Relaxed structures: F-43m GaP(100) on P212121 As2O5(100)

10 cells of GaP(100) on 2 of As2O5(100), with [02-1] along [011]; the film is strained by +0.7% and −1.3% in the plane and +0.4% along its normal. The learned potential PET-MAD placed the film on the substrate, for up to three pairs of terminations. DFT then relaxed up to 6 Å on each side of the interface, with the rest of the substrate held and the rest of the film rigid, and the same atoms of each slab alone.

The strained slab of F-43m GaP(100) alone (70 Ga and 70 P atoms), relaxed in r2SCAN+rVV10:
140
Lattice="8.477 8.6553 0 -8.477 8.6553 0 0 0 33.6" pbc="T T F"
P -2.044 4.33 7.083
P 3.041 6.061 7.084
P -3.739 9.524 7.086
P 1.347 11.255 7.085
P -0.349 16.447 7.085
Ga -2.184 2.775 8.669
Ga 2.901 4.505 8.67
Ga -0.899 5.392 8.665
Ga 4.186 7.123 8.666
Ga -3.879 7.968 8.671
Ga -7.681 8.854 8.667
Ga 1.207 9.699 8.67
Ga -2.594 10.586 8.667
Ga 2.493 12.317 8.666
Ga -0.489 14.892 8.671
P -0.675 1.535 9.956
P 0.971 4.899 9.976
P 6.057 6.63 9.976
P -2.368 6.728 9.956
P -5.81 8.361 9.977
P 2.717 8.459 9.957
P -0.723 10.092 9.977
P 4.363 11.823 9.976
P -4.065 11.921 9.956
P 1.022 13.652 9.956
Ga -3.3 4.98 11.289
Ga 1.786 6.711 11.289
Ga 6.872 8.442 11.289
Ga -4.995 10.173 11.289
Ga 0.091 11.905 11.289
Ga 0.125 3.224 11.387
Ga -1.57 8.417 11.387
Ga 3.516 10.148 11.387
Ga -3.266 13.61 11.387
Ga 1.821 15.341 11.387
P 1.827 2.36 12.722
P -1.604 4.111 12.701
P -4.955 5.822 12.722
P 3.483 5.842 12.701
P 0.132 7.553 12.722
P -3.299 9.304 12.701
P 5.218 9.284 12.722
P 1.787 11.035 12.701
P -1.564 12.746 12.722
P 0.092 16.228 12.701
Ga 2.655 4.101 14.065
Ga -0.736 5.832 14.065
Ga -4.127 7.563 14.065
Ga 4.35 7.563 14.065
Ga -7.518 9.294 14.065
Ga 0.96 9.294 14.065
Ga -2.431 11.025 14.065
Ga 6.046 11.025 14.065
Ga 2.655 12.756 14.065
Ga -0.736 14.487 14.065
P -0.736 1.504 15.437
P 0.959 4.967 15.437
P -2.432 6.698 15.437
P 6.045 6.698 15.437
P -5.822 8.429 15.437
P 2.655 8.429 15.437
P -0.736 10.16 15.437
P -4.127 11.891 15.437
P 4.35 11.891 15.437
P 0.959 13.622 15.437
Ga 0.112 3.235 16.792
Ga -3.279 4.966 16.792
Ga 1.807 6.697 16.792
Ga -1.584 8.428 16.792
Ga 6.893 8.428 16.792
Ga -4.974 10.159 16.792
Ga 3.503 10.159 16.792
Ga 0.112 11.89 16.792
Ga -3.279 13.621 16.792
Ga 1.807 15.352 16.792
P 1.807 2.37 18.164
P -1.584 4.101 18.164
P -4.975 5.832 18.164
P 3.502 5.832 18.164
P 0.112 7.563 18.164
P -3.279 9.294 18.164
P 5.198 9.294 18.164
P 1.807 11.025 18.164
P -1.584 12.756 18.164
P 0.112 16.218 18.164
Ga 2.655 4.101 19.519
Ga -0.736 5.832 19.519
Ga -4.127 7.563 19.519
Ga 4.35 7.563 19.519
Ga -7.518 9.294 19.519
Ga 0.96 9.294 19.519
Ga -2.431 11.025 19.519
Ga 6.046 11.025 19.519
Ga 2.655 12.756 19.519
Ga -0.736 14.487 19.519
P -0.736 1.502 20.87
P 0.959 4.964 20.899
P -2.431 6.695 20.87
P 6.045 6.695 20.899
P -5.822 8.427 20.899
P 2.655 8.426 20.87
P -0.736 10.158 20.899
P -4.126 11.888 20.87
P 4.35 11.889 20.899
P 0.96 13.62 20.87
Ga 0.105 3.207 22.237
Ga -3.268 4.988 22.237
Ga 1.819 6.719 22.237
Ga -1.59 8.4 22.237
Ga 6.905 8.45 22.237
Ga 3.496 10.131 22.237
Ga -4.963 10.181 22.237
Ga 0.123 11.912 22.237
Ga -3.285 13.593 22.237
Ga 1.801 15.324 22.237
P 1.812 2.37 23.637
P -1.58 4.098 23.622
P -4.969 5.833 23.637
P 3.506 5.829 23.622
P 0.117 7.564 23.637
P -3.275 9.291 23.622
P 5.203 9.295 23.637
P 1.811 11.022 23.622
P -1.578 12.757 23.637
P 0.116 16.215 23.622
Ga 2.255 4.304 24.916
Ga -0.33 5.626 24.905
Ga 4.756 7.357 24.905
Ga -4.527 7.766 24.916
Ga -7.112 9.088 24.905
Ga 0.56 9.497 24.916
Ga -2.026 10.819 24.905
Ga 5.646 11.228 24.916
Ga 3.061 12.55 24.905
Ga -1.136 14.69 24.916
P 0.954 4.962 26.608
P 6.04 6.693 26.608
P -5.828 8.424 26.608
P -0.742 10.155 26.608
P 4.345 11.886 26.608
